Relaxed structures: P-3m1 Pr2O2S(01-11) on Pnnm RuP2(010)

3 cells of Pr2O2S(01-11) on 6 of RuP2(010), with [11-2-3] along [102]; the film is strained by +0.3% and −4.3% in the plane and +1.7% along its normal. The learned potential PET-MAD placed the film on the substrate, for up to three pairs of terminations. DFT then relaxed up to 6 Å on each side of the interface, with the rest of the substrate held and the rest of the film rigid, and the same atoms of each slab alone.

The interface (36 O, 96 P, 36 Pr, 48 Ru and 18 S atoms), relaxed in r2SCAN+rVV10:
234
Lattice="5.7778 5.1046 0 -5.7778 10.2093 0 0 0 56" pbc="T T F"
P 0 4.296 7.277
P 2.889 4.296 7.277
P -2.889 9.4 7.277
P 0 9.4 7.277
P 2.889 9.4 7.277
P 0 14.505 7.277
Ru -1.447 2.588 8.075
Ru 1.442 2.588 8.075
Ru -4.336 7.692 8.075
Ru -1.447 7.692 8.075
Ru 1.442 7.692 8.075
Ru -1.447 12.797 8.075
P 0 0.857 8.728
P -2.889 5.961 8.728
P 0 5.961 8.728
P 2.889 5.961 8.728
P -2.889 11.066 8.728
P 0 11.066 8.728
P -1.443 3.389 10.167
P 1.446 3.389 10.167
P -4.332 8.493 10.167
P -1.443 8.493 10.167
P 1.446 8.493 10.167
P -1.443 13.598 10.167
Ru 0.001 0.002 10.939
Ru -2.888 5.107 10.939
Ru 0.001 5.107 10.939
Ru 2.89 5.107 10.939
Ru -2.888 10.212 10.939
Ru 0.001 10.212 10.939
P 1.447 1.716 11.655
P -1.442 6.821 11.655
P 1.447 6.821 11.655
P 4.336 6.821 11.655
P -1.442 11.925 11.655
P 1.447 11.925 11.655
P 0 4.277 13.122
P 2.889 4.277 13.122
P -2.889 9.381 13.122
P 0 9.381 13.122
P 2.889 9.381 13.122
P 0 14.486 13.122
Ru -1.444 2.552 13.866
Ru 1.444 2.552 13.866
Ru -4.333 7.657 13.866
Ru -1.445 7.657 13.866
Ru 1.445 7.657 13.866
Ru -1.445 12.762 13.866
P 0 0.828 14.61
P -2.889 5.932 14.61
P 0 5.932 14.61
P 2.889 5.933 14.61
P -2.889 11.037 14.61
P 0 11.037 14.61
P -1.445 3.38 16.067
P 1.444 3.38 16.067
P -4.333 8.485 16.067
P -1.444 8.485 16.067
P 1.444 8.485 16.067
P -1.444 13.589 16.067
Ru 0 0 16.812
Ru -2.889 5.105 16.812
Ru 0 5.105 16.812
Ru 2.889 5.105 16.812
Ru -2.889 10.209 16.812
Ru 0 10.209 16.812
P 1.445 1.724 17.556
P -1.444 6.829 17.556
P 1.445 6.829 17.556
P 4.333 6.829 17.556
P -1.445 11.934 17.556
P 1.444 11.934 17.556
P 0 4.277 19.013
P 2.889 4.277 19.013
P -2.889 9.381 19.013
P 0 9.381 19.013
P 2.889 9.381 19.013
P 0 14.486 19.013
Ru -1.444 2.552 19.757
Ru 1.444 2.552 19.757
Ru -4.333 7.657 19.757
Ru -1.445 7.657 19.757
Ru 1.445 7.657 19.757
Ru -1.445 12.762 19.757
P 0 0.828 20.502
P -2.889 5.932 20.502
P 0 5.932 20.502
P 2.889 5.933 20.502
P -2.889 11.037 20.502
P 0 11.037 20.502
P -1.445 3.38 21.959
P 1.444 3.38 21.959
P -4.333 8.485 21.959
P -1.444 8.485 21.959
P 1.444 8.485 21.959
P -1.444 13.589 21.959
Ru 0 0 22.703
Ru -2.889 5.105 22.703
Ru 0 5.105 22.703
Ru 2.889 5.105 22.703
Ru -2.889 10.209 22.703
Ru 0 10.209 22.703
P 1.445 1.724 23.447
P -1.444 6.829 23.447
P 1.445 6.829 23.447
P 4.333 6.829 23.447
P -1.445 11.934 23.447
P 1.444 11.934 23.447
P 0.011 4.247 24.899
P 2.875 4.257 24.904
P -2.88 9.366 24.891
P 0.001 9.366 24.894
P 2.894 9.361 24.893
P -0.008 14.481 24.911
Ru -4.332 7.672 25.615
Ru -1.443 7.652 25.643
Ru 1.447 7.661 25.627
Ru -1.453 12.769 25.645
Ru 1.44 2.53 25.667
Ru 4.336 7.642 25.671
P -0.006 0.812 26.443
P -2.896 5.931 26.37
P 0.013 5.933 26.378
P 2.877 5.93 26.388
P -2.893 11.04 26.395
P 0.003 11.049 26.377
P -1.429 3.463 27.839
P -4.331 8.538 27.764
P -1.437 8.536 27.843
P 1.448 8.526 27.798
P 1.423 3.378 27.892
P -1.48 13.617 27.861
Ru -2.912 5.192 28.471
Ru 0.052 5.2 28.483
Ru 2.828 5.17 28.507
Ru -2.892 10.281 28.493
Ru -0.002 10.285 28.459
Ru -5.775 10.206 28.59
P 4.301 6.822 29.202
P 1.526 12.059 29.213
P -1.439 6.867 29.313
P 1.438 6.953 29.316
P -1.437 11.934 29.306
P 1.397 1.723 29.417
O 4.239 7.306 30.738
O 0.207 14.273 31.044
O 2.201 10.6 31.389
Pr 2.138 8.453 31.932
S -0.746 9.236 31.943
Pr 0.281 11.953 31.87
Pr 4.137 5.043 31.975
Pr 0.331 3.121 32.246
S 1.209 5.737 32.201
Pr -3.668 9.984 32.17
Pr -1.745 6.517 32.307
S -2.623 12.666 32.286
O 0.204 0.951 33.048
O -1.635 4.14 32.995
O -3.626 7.829 33.018
O 3.719 4.939 34.299
O 1.742 8.314 34.265
O -0.135 11.731 34.277
Pr -0.152 9.529 35.042
Pr 1.78 6.099 35.08
Pr -2.05 12.917 35.089
S 0.788 3.427 35.222
S -1.158 6.819 35.2
S -3.072 10.243 35.184
Pr -0.193 0.759 35.415
Pr -2.135 4.127 35.37
Pr -4.059 7.563 35.382
O 3.662 7.047 36.198
O 1.738 10.436 36.176
O -0.169 13.858 36.205
O 1.323 5.94 37.423
O -0.603 9.343 37.423
O -2.529 12.746 37.423
Pr 1.329 3.743 38.213
Pr -0.597 7.146 38.213
Pr -2.523 10.55 38.213
S 0.348 1.049 38.374
S -1.578 4.452 38.374
S -3.504 7.855 38.374
Pr 3.216 6.869 38.536
Pr 1.29 10.272 38.536
Pr -0.636 13.675 38.536
O 3.222 4.672 39.329
O 1.296 8.075 39.329
O -0.63 11.478 39.329
O 0.919 3.549 40.567
O -1.007 6.952 40.567
O -2.933 10.355 40.567
Pr 0.925 1.352 41.357
Pr -1.001 4.755 41.357
Pr -2.927 8.158 41.357
S 3.796 7.165 41.518
S 1.87 10.568 41.518
S -0.056 13.971 41.518
Pr 2.812 4.478 41.68
Pr 0.886 7.881 41.68
Pr -1.04 11.284 41.68
O 0.893 5.684 42.473
O -1.033 9.087 42.473
O -2.959 12.49 42.473
O 0.516 1.157 43.711
O -1.41 4.56 43.711
O -3.336 7.964 43.711
Pr 4.367 7.452 44.493
Pr 2.441 10.855 44.493
Pr 0.515 14.258 44.493
S 3.369 4.766 44.675
S 1.443 8.169 44.675
S -0.483 11.572 44.675
Pr 0.454 5.489 44.875
Pr -1.472 8.892 44.875
Pr -3.397 12.296 44.875
O 0.458 3.277 45.672
O -1.468 6.68 45.672
O -3.394 10.083 45.672
O 3.902 7.264 46.803
O 1.976 10.667 46.803
O 0.05 14.07 46.803
Pr 3.945 5.061 47.603
Pr 2.019 8.464 47.603
Pr 0.093 11.867 47.603
Pr -0.028 3.102 48.045
S 1.054 5.802 48.03
Pr -1.954 6.505 48.045
S -0.871 9.205 48.03
Pr -3.88 9.908 48.045
S -2.797 12.608 48.03
O -0.044 0.883 48.66
O -1.97 4.286 48.66
O -3.896 7.689 48.66

The strained slab of P-3m1 Pr2O2S(01-11) alone (36 O, 36 Pr and 18 S atoms), relaxed in r2SCAN+rVV10:
90
Lattice="5.7778 5.1046 0 -5.7778 10.2093 0 0 0 30.72" pbc="T T F"
O 4.23 7.386 6.684
O 2.304 10.79 6.684
O 0.378 14.193 6.684
Pr 4.239 5.169 7.338
Pr 2.313 8.572 7.338
Pr 0.387 11.975 7.338
S 1.212 5.871 7.377
S -0.714 9.274 7.377
S -2.64 12.677 7.377
Pr 0.25 3.208 7.763
Pr -1.676 6.611 7.763
Pr -3.602 10.014 7.763
O 0.295 0.999 8.553
O -1.632 4.402 8.553
O -3.557 7.805 8.553
O 3.715 4.98 9.664
O 1.789 8.383 9.664
O -0.137 11.786 9.664
Pr 1.8 6.169 10.451
Pr -0.126 9.572 10.451
Pr -2.052 12.975 10.451
S 0.803 3.491 10.66
S -1.123 6.894 10.66
S -3.049 10.297 10.66
Pr -0.198 0.806 10.841
Pr -2.124 4.209 10.841
Pr -4.049 7.612 10.841
O 3.667 7.093 11.604
O 1.741 10.496 11.604
O -0.185 13.899 11.604
O 1.349 6 12.84
O -0.577 9.403 12.84
O -2.503 12.807 12.84
Pr 1.355 3.803 13.63
Pr -0.571 7.206 13.63
Pr -2.497 10.61 13.63
S 0.374 1.109 13.791
S -1.552 4.512 13.791
S -3.478 7.915 13.791
Pr 3.242 6.929 13.953
Pr 1.316 10.332 13.953
Pr -0.61 13.735 13.953
O 3.248 4.732 14.746
O 1.322 8.135 14.746
O -0.604 11.538 14.746
O 0.945 3.609 15.984
O -0.981 7.012 15.984
O -2.906 10.415 15.984
Pr 0.951 1.412 16.774
Pr -0.975 4.815 16.774
Pr -2.901 8.218 16.774
S 3.822 7.225 16.935
S 1.896 10.629 16.935
S -0.03 14.032 16.935
Pr 2.838 4.538 17.097
Pr 0.912 7.941 17.097
Pr -1.014 11.344 17.097
O 0.919 5.744 17.89
O -1.007 9.147 17.89
O -2.933 12.55 17.89
O 0.542 1.218 19.128
O -1.384 4.621 19.128
O -3.31 8.024 19.128
Pr 4.393 7.512 19.91
Pr 2.467 10.915 19.91
Pr 0.541 14.318 19.91
S 3.395 4.826 20.092
S 1.469 8.229 20.092
S -0.457 11.632 20.092
Pr 2.406 2.146 20.292
Pr 0.48 5.55 20.292
Pr -1.446 8.953 20.292
O 0.484 3.337 21.09
O -1.442 6.74 21.09
O -3.368 10.143 21.09
O 3.928 7.324 22.221
O 2.002 10.727 22.221
O 0.076 14.13 22.221
Pr 3.971 5.121 23.02
Pr 2.045 8.524 23.02
Pr 0.119 11.927 23.02
S 1.081 5.862 23.447
S -0.845 9.265 23.447
S -2.771 12.668 23.447
Pr -0.002 3.162 23.462
Pr -1.928 6.565 23.462
Pr -3.854 9.968 23.462
O -0.018 0.943 24.077
O -1.944 4.346 24.077
O -3.87 7.749 24.077
